Relaxed structures from a DFT study of an O vacancy near the interface of amorphous SiO2 on amorphous InGaZnO4

They can include metastable forms and reference structures, such as a clean host or a free molecule. Learned potentials proposed many of the starting structures, and made any amorphous part.

A reaction's end (Ga20HIn20O149Si35Zn20, charge +1), relaxed in r2SCAN:
245
Lattice="11 0 0 0 11 0 0 0 26.3236" pbc="T T T"
O 4.362 7.459 0.032
Si 9.239 9.851 0.147
O 7.524 9.701 0.188
O 6.754 1.802 0.413
O 4.958 4.059 0.446
O 7.4 4.296 0.356
O 9.622 0.336 0.487
Zn 8.97 2.025 0.508
O 1.54 7.54 0.54
Zn 0.435 5.851 0.648
Ga 6.306 0.07 0.739
O 2.442 2.606 0.73
O 2.305 10.595 0.793
O 9.5 6.026 0.927
H 8.002 3.991 1.168
In 5.627 5.986 1.159
O 9.86 8.83 1.246
In 8.266 7.404 1.806
Ga 0.806 8.6 2.011
O 8.887 3.241 2.079
Zn 2.868 3.996 2.101
In 1.933 1.069 2.184
O 0.947 4.716 2.205
O 5.973 10.665 2.469
O 4.215 5.381 2.688
Ga 10.564 3.597 2.824
Zn 4.493 9.356 2.772
O 2.661 8.443 2.866
O 0.24 1.925 3.077
O 5.878 2.771 3.117
O 0.694 10.218 3.058
O 10.97 7.361 3.152
O 3.454 10.939 3.399
Zn 7.75 2.437 3.454
O 2.975 2.567 3.496
O 8.033 8.439 3.603
Ga 5.438 4.431 3.792
Zn 3.568 6.959 3.789
O 6.92 5.535 3.892
Zn 7.357 10.207 3.852
In 5.008 1.144 4.069
Zn 0.701 5.806 4.05
O 8.467 0.787 4.157
Ga 2.146 9.852 4.17
O 5.068 8.16 4.29
O 10.244 4.424 4.489
In 10.556 0.581 4.566
In 9.84 8.092 4.734
Zn 6.746 7.331 4.901
O 2.364 6.06 4.969
Ga 2.504 2.168 5.238
O 6.141 10.813 5.283
O 1.631 0.537 5.375
In 8.285 4.87 5.423
O 7.203 3.063 5.519
O 4.693 4.502 5.463
O 10.429 9.796 5.648
O 2.558 8.983 5.705
O 8.496 6.893 5.811
O 4.198 1.816 5.935
Zn 4.987 9.258 6.011
O 0.121 6.947 6.077
In 7.872 1.177 6.344
O 10.033 1.794 6.263
O 1.795 3.522 6.321
Ga 3.109 4.939 6.338
Zn 10.795 3.582 6.364
Ga 1.822 7.489 6.526
Ga 5.578 3.456 6.757
O 6.175 7.903 6.977
O 9.403 4.728 7.275
In 1.958 10.445 7.261
O 2.984 6.38 7.452
Ga 9.979 6.563 7.517
O 8.13 10.464 7.477
O 6.087 1.784 7.606
O 6.577 4.869 7.604
Zn 10.001 9.762 7.55
O 4.19 10.101 7.588
Ga 4.457 0.919 7.718
O 3.951 3.864 7.909
Ga 7.48 8.798 7.919
O 2.681 1.231 8.189
O 9.182 8.07 8.243
O 1.492 8.572 8.164
Zn 10.291 1.592 8.337
O 8.442 2.199 8.435
Zn 5.635 6.577 8.392
O 0.249 10.934 8.418
Ga 2.324 2.996 8.462
Ga 7.918 4.004 8.61
O 0.482 3.186 8.759
O 0.345 6.08 8.756
Ga 6.783 1.456 9.405
In 2.244 6.938 9.409
O 4.306 7.613 9.503
O 6.822 9.081 9.63
O 4.986 0.696 9.691
Ga 10.735 4.626 9.68
In 4.732 9.587 9.795
O 6.575 3.29 9.908
Zn 4.779 4.067 9.871
O 8.902 4.909 9.907
Zn 0.86 9.635 9.98
O 3.065 3.013 10.246
O 6.251 6.1 10.402
O 3.453 5.531 10.584
O 2.793 10.114 10.743
O 7.626 0.708 10.851
In 8.331 9.664 10.932
O 10.281 10.371 10.86
In 3.084 1.116 11.008
O 1.34 7.998 11.07
Ga 7.898 5.857 11.207
O 0.496 4.974 11.328
Ga 4.747 6.724 11.312
O 9.723 2.541 11.419
Zn 2.317 4.256 11.543
O 8.932 7.311 11.662
Ga 10.542 0.928 11.848
In 7.691 2.654 11.824
O 1.234 1.639 11.988
O 4.747 8.518 12.017
O 5.656 2.548 12.339
In 0.105 6.924 12.35
Zn 10.507 3.866 12.621
O 7.59 4.652 12.573
In 2.669 8.941 12.722
O 7.567 9.507 12.86
O 3.561 1.137 13.077
O 4.56 5.745 13.064
O 9.893 0.086 13.425
O 2.174 6.886 13.376
Si 5.073 1.567 13.53
O 2.443 4.192 13.471
Ga 5.739 9.222 13.51
O 5.905 0.169 13.613
Zn 8.489 7.91 13.554
O 10.22 5.531 13.658
O 10.383 8.42 13.694
O 1.347 10.187 13.733
Zn 7.881 0.225 13.818
In 5.947 4.247 13.904
Si 3.108 5.65 13.888
In 1.87 2.076 14.019
O 8.186 2.141 14.034
O 10.826 2.726 14.145
Si 10.818 9.916 14.14
O 6.605 7.766 14.387
O 4.057 9.241 14.484
O 5.075 2.56 14.781
Si 9.44 2.599 14.988
Si 9.749 5.503 15.205
O 8.638 6.695 15.405
O 6.352 5.322 15.545
O 3.434 5.683 15.473
O 9.077 4.078 15.556
Si 6.983 6.762 15.619
O 10.39 10.075 15.714
O 2.048 2.068 16.006
Si 4.045 9.745 16.044
O 0.028 5.753 16.147
O 9.722 1.607 16.23
O 5.373 10.655 16.199
O 7.9 10.821 16.366
O 2.737 10.574 16.473
Si 9.505 0.06 16.635
Si 3.611 5.164 17.002
O 6.649 7.45 17.04
Si 2.454 1.039 17.149
O 4.429 3.798 17.082
O 4.232 8.537 17.086
Si 6.513 0.24 17.155
O 6.321 1.834 17.337
O 2.113 4.962 17.607
Si 0.61 5.549 17.628
Si 4.979 2.558 17.923
Si 5.258 7.568 17.866
O 3.791 1.459 17.99
O 4.437 6.187 17.957
O 9.875 10.827 18.181
O 1.276 0.91 18.259
O 0.633 7.024 18.308
O 10.63 4.577 18.485
O 6.487 10.575 18.627
Si 10.909 0.715 19.071
O 5.741 8.155 19.314
O 10.129 2.11 19.36
O 5.406 3.075 19.414
O 2.66 8.247 19.568
Si 1.286 7.397 19.721
Si 10.415 3.634 19.772
Si 5.913 9.696 19.84
O 4.412 10.085 20.338
O 1.655 6.035 20.499
O 0.207 10.97 20.47
O 3.191 3.802 20.597
O 0.268 8.316 20.587
O 0.715 3.603 20.712
Si 4.792 3.837 20.679
O 9.22 4.231 20.732
O 5.172 5.417 20.75
Si 3.388 8.947 20.843
Si 1.898 4.582 21.133
O 6.843 9.943 21.14
Si 0.64 9.702 21.357
O 4.116 7.767 21.707
O 2.227 9.677 21.704
Si 5.04 6.471 21.962
O 5.252 3.135 22.064
O 6.568 6.914 22.242
Si 8.992 3.978 22.304
O 7.823 2.909 22.522
O 2.001 4.832 22.732
Si 6.82 10.414 22.701
O 10.872 9.751 22.767
O 8.927 7.966 22.879
O 6.189 0.886 22.977
Si 6.351 2.484 23.032
O 10.359 3.529 23.026
O 8.382 10.545 23.146
O 8.551 5.363 23.151
Si 7.819 6.86 23.206
O 4.47 5.685 23.288
Si 9.473 9.4 23.441
O 6.058 9.318 23.587
Si 3.057 5.149 23.905
O 6.174 3.091 24.542
Si 10.767 3.488 24.596
O 3.185 3.758 24.743
O 2.527 6.389 24.819
O 7.414 6.886 24.809
O 0.939 2.428 24.872
O 3.154 1.012 25.05
O 9.689 9.267 25.031
O 2.862 9.138 25.078
O 0.033 5.002 25.176
O 9.355 3.142 25.34
Si 2.469 2.462 25.431
In 5.991 8.507 25.401
In 8.855 5.305 25.459
Si 2.791 7.658 25.787
Si 3.247 10.566 25.826
Si 6.18 3.235 26.152
O 4.87 10.326 26.162

A reaction's end (Ga20HIn20O149Si35Zn20, charge +1), relaxed in HSE06:
245
Lattice="11 0 0 0 11 0 0 0 26.3236" pbc="T T T"
Si 9.225 9.976 0.116
O 7.521 9.71 0.192
O 6.69 1.836 0.38
O 4.691 3.767 0.521
Zn 0.5 5.732 0.549
O 9.446 0.456 0.561
Zn 8.794 2.182 0.639
O 1.637 7.449 0.566
Ga 6.31 0.09 0.723
O 2.23 2.478 0.705
O 2.184 10.422 0.814
In 5.507 5.721 0.94
O 9.559 6.008 0.881
O 10.059 8.981 1.111
H 6.766 7 1.314
Ga 1.001 8.723 1.919
Zn 2.997 3.868 1.994
In 8.937 7.481 2.031
In 1.93 1.002 2.204
O 9.015 3.244 2.222
O 1.038 4.715 2.196
O 6.043 10.714 2.467
O 4.328 5.365 2.656
Zn 4.597 9.378 2.826
Ga 10.676 3.588 2.877
O 2.705 8.45 2.886
O 10.916 7.46 3.097
O 0.753 10.235 3.11
O 5.981 2.797 3.186
O 0.402 1.961 3.254
O 3.501 10.932 3.361
O 3.098 2.521 3.45
Zn 7.851 2.479 3.527
O 8.176 8.516 3.612
Zn 3.656 6.942 3.748
Ga 5.547 4.466 3.811
O 7.015 5.563 3.934
Zn 7.408 10.271 3.865
In 5.04 1.175 4.041
Zn 0.778 5.872 3.952
Ga 2.216 9.872 4.205
O 8.541 0.805 4.277
O 5.141 8.144 4.264
O 10.354 4.503 4.51
In 10.632 0.62 4.657
O 2.411 6.114 4.941
Zn 6.827 7.353 4.867
In 9.94 8.176 4.851
Ga 2.571 2.193 5.199
O 6.117 10.807 5.243
O 1.74 0.546 5.394
In 8.4 4.922 5.412
O 4.754 4.553 5.463
O 7.298 3.133 5.582
O 2.657 9.001 5.724
O 10.614 9.838 5.733
O 8.566 6.948 5.805
O 4.267 1.866 5.915
Zn 5.03 9.269 6.01
O 0.19 6.991 6.107
O 10.125 1.854 6.316
O 1.869 3.552 6.263
Ga 3.151 4.969 6.305
In 7.963 1.261 6.404
Zn 10.88 3.649 6.37
Ga 1.893 7.524 6.536
Ga 5.634 3.501 6.759
O 6.228 7.932 6.98
O 9.458 4.786 7.287
In 2.003 10.473 7.278
O 8.2 10.473 7.395
O 3 6.375 7.455
Ga 10.043 6.603 7.546
O 6.134 1.813 7.612
Zn 10.059 9.811 7.619
O 4.236 10.136 7.595
Ga 4.502 0.953 7.676
O 6.604 4.893 7.657
O 3.995 3.884 7.908
Ga 7.528 8.839 7.902
O 2.734 1.266 8.154
O 9.224 8.106 8.241
O 1.562 8.605 8.173
Zn 10.367 1.649 8.373
O 8.487 2.223 8.449
Zn 5.699 6.614 8.408
Ga 2.391 3.017 8.471
O 0.319 10.975 8.469
Ga 7.954 4.021 8.623
O 0.554 3.253 8.742
O 0.384 6.136 8.796
Ga 6.778 1.491 9.427
In 2.292 6.975 9.416
O 4.347 7.641 9.507
O 6.857 9.147 9.602
O 5.006 0.718 9.686
Ga 10.781 4.665 9.685
In 4.753 9.616 9.757
O 6.612 3.311 9.928
Zn 4.814 4.084 9.853
O 8.947 4.905 9.92
Zn 0.905 9.659 10.025
O 3.103 3.014 10.258
O 6.295 6.139 10.426
O 3.493 5.555 10.572
O 7.649 0.732 10.842
O 2.841 10.129 10.754
In 8.333 9.708 10.938
O 10.287 10.37 10.87
In 3.133 1.124 11.03
O 1.374 8.001 11.093
Ga 7.933 5.843 11.222
O 0.528 4.975 11.34
Ga 4.779 6.735 11.322
O 9.761 2.517 11.446
Zn 2.361 4.286 11.533
O 8.974 7.278 11.683
In 7.736 2.646 11.842
Ga 10.573 0.907 11.884
O 1.272 1.597 12.007
O 4.75 8.502 12.045
O 5.707 2.512 12.343
In 0.124 6.919 12.364
Zn 10.553 3.851 12.632
O 7.598 4.633 12.571
In 2.688 8.921 12.739
O 7.572 9.493 12.845
O 3.602 1.147 13.084
O 4.567 5.723 13.07
O 9.919 0.049 13.445
O 2.19 6.867 13.376
Si 5.117 1.551 13.539
O 2.463 4.178 13.46
Zn 8.504 7.901 13.549
Ga 5.746 9.206 13.525
O 5.925 0.143 13.646
O 10.243 5.51 13.665
O 10.397 8.392 13.719
Zn 7.902 0.194 13.839
O 1.361 10.136 13.759
In 5.96 4.237 13.89
Si 3.118 5.633 13.891
In 1.905 2.078 14.011
O 8.226 2.105 14.02
O 10.855 2.698 14.154
Si 10.834 9.882 14.171
O 6.633 7.768 14.399
O 4.065 9.228 14.499
O 5.132 2.552 14.776
Si 9.466 2.565 14.985
Si 9.75 5.47 15.202
O 8.64 6.658 15.402
O 9.086 4.041 15.542
O 6.35 5.313 15.521
O 3.409 5.659 15.478
Si 6.993 6.74 15.614
O 10.375 10.043 15.736
O 2.092 2.016 15.98
Si 4.042 9.707 16.063
O 9.726 1.572 16.226
O 0.01 5.718 16.161
O 5.365 10.619 16.231
O 7.891 10.807 16.411
O 2.734 10.524 16.512
Si 9.5 0.035 16.658
Si 3.574 5.127 17.001
O 6.647 7.407 17.038
Si 2.451 1.005 17.147
O 4.369 3.747 17.052
O 4.226 8.476 17.075
Si 6.497 0.208 17.191
O 6.293 1.799 17.377
O 2.079 4.963 17.619
Si 0.575 5.545 17.646
Si 5.25 7.503 17.849
Si 4.941 2.534 17.918
O 4.436 6.124 17.947
O 3.771 1.424 18.008
O 1.246 0.935 18.224
O 9.878 10.82 18.203
O 0.596 7.034 18.286
O 10.592 4.601 18.53
O 6.452 10.524 18.65
Si 10.899 0.748 19.063
O 10.084 2.124 19.328
O 5.718 8.076 19.299
O 5.338 3.106 19.391
O 2.628 8.148 19.613
Si 1.184 7.422 19.72
Si 10.343 3.635 19.795
Si 5.889 9.604 19.834
O 3.104 4.019 20.434
O 4.397 9.979 20.361
O 0.257 0.066 20.477
O 0.191 8.434 20.493
Si 4.688 3.872 20.63
O 1.373 6.077 20.583
O 0.642 3.579 20.739
O 9.123 4.196 20.743
O 5.236 5.388 20.821
Si 3.358 8.86 20.874
Si 1.785 4.623 21.108
O 6.839 9.782 21.119
Si 0.627 9.757 21.327
O 2.202 9.63 21.703
O 4.06 7.682 21.765
O 4.964 3.058 21.997
Si 5.018 6.414 22.04
Si 8.837 4.001 22.317
O 6.502 6.929 22.389
O 7.537 3.1 22.551
Si 6.795 10.402 22.619
O 6.123 0.864 22.681
O 1.957 4.781 22.704
O 10.849 9.802 22.726
Si 6.111 2.441 22.932
O 8.893 8.036 22.887
O 10.159 3.421 23.03
O 8.351 10.616 23.038
O 8.55 5.422 23.164
O 4.418 5.572 23.322
Si 7.825 6.906 23.26
Si 9.44 9.491 23.39
O 6.043 9.42 23.631
Si 2.989 5.03 23.897
O 5.759 2.782 24.478
Si 10.611 3.408 24.587
O 3.017 3.636 24.735
O 0.771 2.317 24.826
O 2.496 6.264 24.846
O 7.464 6.981 24.862
O 9.66 9.469 24.978
O 3 0.88 25.087
O 2.887 9.029 25.087
O 10.95 4.904 25.15
Si 2.289 2.335 25.409
O 9.203 3.136 25.366
In 6.04 8.534 25.399
In 8.719 5.235 25.538
Si 2.837 7.543 25.768
Si 3.183 10.453 25.866
Si 5.956 3.156 26.031
O 6.92 4.478 26.208
O 4.439 7.327 26.248
O 4.806 10.281 26.257

A reaction's end (Ga20HIn20O149Si35Zn20, charge +1), relaxed in HSE06:
245
Lattice="11 0 0 0 11 0 0 0 26.3236" pbc="T T T"
O 6.839 4.492 0.078
Si 9.13 10.019 0.073
O 7.457 9.772 0.209
O 4.515 10.305 0.186
O 9.467 0.518 0.335
O 6.528 1.841 0.363
O 4.534 3.864 0.45
O 0.979 7.591 0.38
Ga 6.136 0.073 0.644
Zn 8.661 2.152 0.609
Zn 0.314 5.699 0.62
O 3.46 7.237 0.622
O 2.123 2.485 0.709
In 5.278 5.919 0.711
O 1.868 10.406 0.802
O 9.389 5.946 1.086
O 9.885 9.115 1.215
H 3.152 7.673 1.49
Ga 0.791 8.887 1.838
Zn 3.029 3.887 1.929
In 1.866 1.035 2.203
O 9.025 3.181 2.192
O 1.013 4.748 2.2
In 8.96 7.518 2.168
O 6.053 10.808 2.447
O 4.402 5.458 2.602
O 2.641 8.415 2.726
Zn 4.623 9.448 2.728
Ga 10.652 3.609 2.879
O 6 2.87 3.165
O 10.878 7.544 3.157
O 0.69 10.27 3.169
O 0.422 2.019 3.33
O 3.457 10.934 3.269
O 3.122 2.539 3.398
Zn 7.851 2.499 3.535
Ga 5.603 4.566 3.738
O 8.144 8.572 3.7
Zn 3.672 6.976 3.752
O 7.067 5.671 3.922
Zn 0.758 5.925 3.946
Zn 7.379 10.341 3.86
In 5.007 1.231 3.953
Ga 2.212 9.859 4.138
O 5.127 8.205 4.174
O 8.556 0.833 4.313
O 10.33 4.551 4.495
In 10.648 0.65 4.705
O 2.41 6.155 4.911
Zn 6.81 7.418 4.906
In 9.938 8.254 4.935
Ga 2.575 2.24 5.159
O 6.044 10.859 5.196
O 1.786 0.575 5.362
O 4.79 4.635 5.412
In 8.404 4.984 5.424
O 7.322 3.183 5.566
O 2.679 9.003 5.652
O 10.693 9.882 5.817
O 4.292 1.948 5.864
O 8.583 7 5.881
Zn 4.992 9.322 5.942
O 0.202 7.014 6.119
O 1.878 3.607 6.202
O 10.155 1.901 6.337
Ga 3.173 5.004 6.264
In 7.99 1.321 6.417
Zn 10.898 3.702 6.353
Ga 1.906 7.556 6.522
Ga 5.639 3.534 6.698
O 6.208 7.968 6.92
In 1.986 10.512 7.234
O 9.473 4.815 7.293
O 8.209 10.479 7.318
O 3.014 6.402 7.43
Ga 4.51 0.989 7.603
O 6.144 1.846 7.589
O 6.614 4.919 7.637
Ga 10.041 6.642 7.557
O 4.225 10.173 7.551
Zn 10.059 9.864 7.689
Ga 7.527 8.859 7.85
O 4.008 3.922 7.875
O 2.748 1.31 8.085
O 1.601 8.643 8.15
O 9.222 8.149 8.271
Zn 10.398 1.7 8.384
O 8.5 2.242 8.44
Zn 5.699 6.632 8.374
O 0.349 0.023 8.49
Ga 2.424 3.046 8.468
Ga 7.962 4.042 8.611
O 0.59 3.299 8.725
O 0.386 6.186 8.811
Ga 6.766 1.511 9.417
In 2.316 6.997 9.4
O 4.372 7.657 9.486
O 6.853 9.179 9.546
O 5.006 0.741 9.655
Ga 10.803 4.696 9.678
In 4.748 9.642 9.693
Zn 4.837 4.116 9.825
O 6.624 3.33 9.916
O 8.966 4.899 9.919
Zn 0.955 9.68 10.033
O 3.139 3.024 10.248
O 6.317 6.153 10.414
O 3.517 5.572 10.558
O 2.877 10.144 10.746
O 7.665 0.737 10.808
O 10.306 10.362 10.848
In 8.346 9.703 10.887
In 3.186 1.137 11.043
O 1.415 8.006 11.092
Ga 7.951 5.843 11.215
O 0.562 4.97 11.334
Ga 4.806 6.743 11.318
O 9.798 2.505 11.434
Zn 2.401 4.296 11.534
O 9.003 7.27 11.664
In 7.771 2.647 11.826
Ga 10.616 0.897 11.867
O 1.315 1.587 12.007
O 4.771 8.49 12.063
O 5.75 2.478 12.34
In 0.158 6.905 12.351
Zn 10.597 3.83 12.63
O 7.615 4.628 12.559
In 2.73 8.907 12.758
O 7.59 9.486 12.794
O 3.646 1.139 13.1
O 4.6 5.712 13.065
O 9.958 0.034 13.419
O 2.224 6.855 13.381
O 2.499 4.171 13.463
Zn 8.537 7.902 13.524
Ga 5.787 9.194 13.534
Si 5.165 1.541 13.553
O 10.262 5.491 13.647
O 5.968 0.13 13.685
O 10.427 8.376 13.689
Zn 7.945 0.191 13.764
O 1.393 10.117 13.764
In 6.001 4.241 13.9
Si 3.157 5.625 13.9
In 1.945 2.066 14.026
O 8.27 2.09 14.005
O 10.896 2.673 14.152
Si 10.86 9.862 14.154
O 6.715 7.787 14.422
O 4.131 9.211 14.529
O 5.183 2.556 14.78
Si 9.506 2.532 14.986
Si 9.796 5.443 15.195
O 8.7 6.636 15.426
O 9.133 4.013 15.54
O 6.389 5.332 15.523
O 3.462 5.655 15.484
Si 7.058 6.747 15.638
O 10.361 9.996 15.704
O 2.121 1.993 15.999
O 0.084 5.681 16.121
Si 4.11 9.688 16.096
O 9.755 1.518 16.213
O 5.42 10.605 16.312
O 2.795 10.507 16.503
O 7.919 10.773 16.54
Si 9.53 10.984 16.673
Si 3.634 5.137 17.015
O 4.407 3.742 17.056
O 6.71 7.411 17.064
O 4.274 8.454 17.11
Si 2.514 0.979 17.154
Si 6.531 0.199 17.299
O 6.337 1.8 17.449
O 2.137 5.009 17.637
Si 0.61 5.527 17.625
Si 5.316 7.5 17.886
O 3.822 1.421 18.017
Si 4.977 2.547 17.952
O 4.518 6.108 17.968
O 9.991 10.708 18.185
O 1.344 0.85 18.254
O 0.533 7.008 18.284
O 10.646 4.526 18.46
O 6.454 10.553 18.784
Si 10.978 0.66 19.049
O 10.151 2.033 19.21
O 5.765 8.077 19.341
O 5.322 3.15 19.423
O 2.564 8.069 19.64
Si 10.385 3.533 19.702
Si 1.095 7.392 19.732
Si 5.843 9.6 19.927
O 4.305 9.928 20.331
O 0.283 0.042 20.503
O 3.119 4.135 20.486
O 0.127 8.426 20.508
O 9.106 3.99 20.596
O 1.226 6.04 20.591
O 0.666 3.501 20.682
Si 4.69 3.884 20.691
Si 3.303 8.797 20.885
O 5.32 5.358 20.971
Si 1.726 4.612 21.108
O 6.657 9.759 21.307
Si 0.595 9.726 21.364
O 2.161 9.549 21.747
O 4.038 7.644 21.777
O 4.906 2.981 22.012
Si 8.796 3.916 22.171
Si 4.987 6.398 22.156
O 7.492 3.033 22.484
O 1.825 4.775 22.71
O 8.556 5.419 22.747
O 6.409 6.962 22.651
O 8.859 8.074 22.734
O 10.818 9.813 22.765
Si 6.725 10.375 22.815
O 6.042 0.837 22.916
Si 6.071 2.437 22.978
O 10.091 3.386 22.988
Si 7.929 6.838 23.14
O 8.315 10.625 23.08
O 4.282 5.564 23.394
Si 9.391 9.473 23.387
Si 2.834 5.027 23.918
O 6.1 9.426 23.946
O 5.746 2.958 24.483
Si 10.457 3.373 24.562
O 2.853 3.623 24.737
O 0.616 2.295 24.849
O 2.316 6.282 24.842
O 7.859 6.84 24.777
O 9.554 9.343 24.989
O 2.826 0.847 25.116
O 2.688 9.011 25.122
O 10.787 4.855 25.208
O 9.019 3.108 25.297
Si 2.136 2.315 25.413
In 6.303 8.18 25.513
In 8.645 5.161 25.69
Si 2.321 7.576 25.787
Si 2.983 10.428 25.924
Si 5.855 3.219 26.07
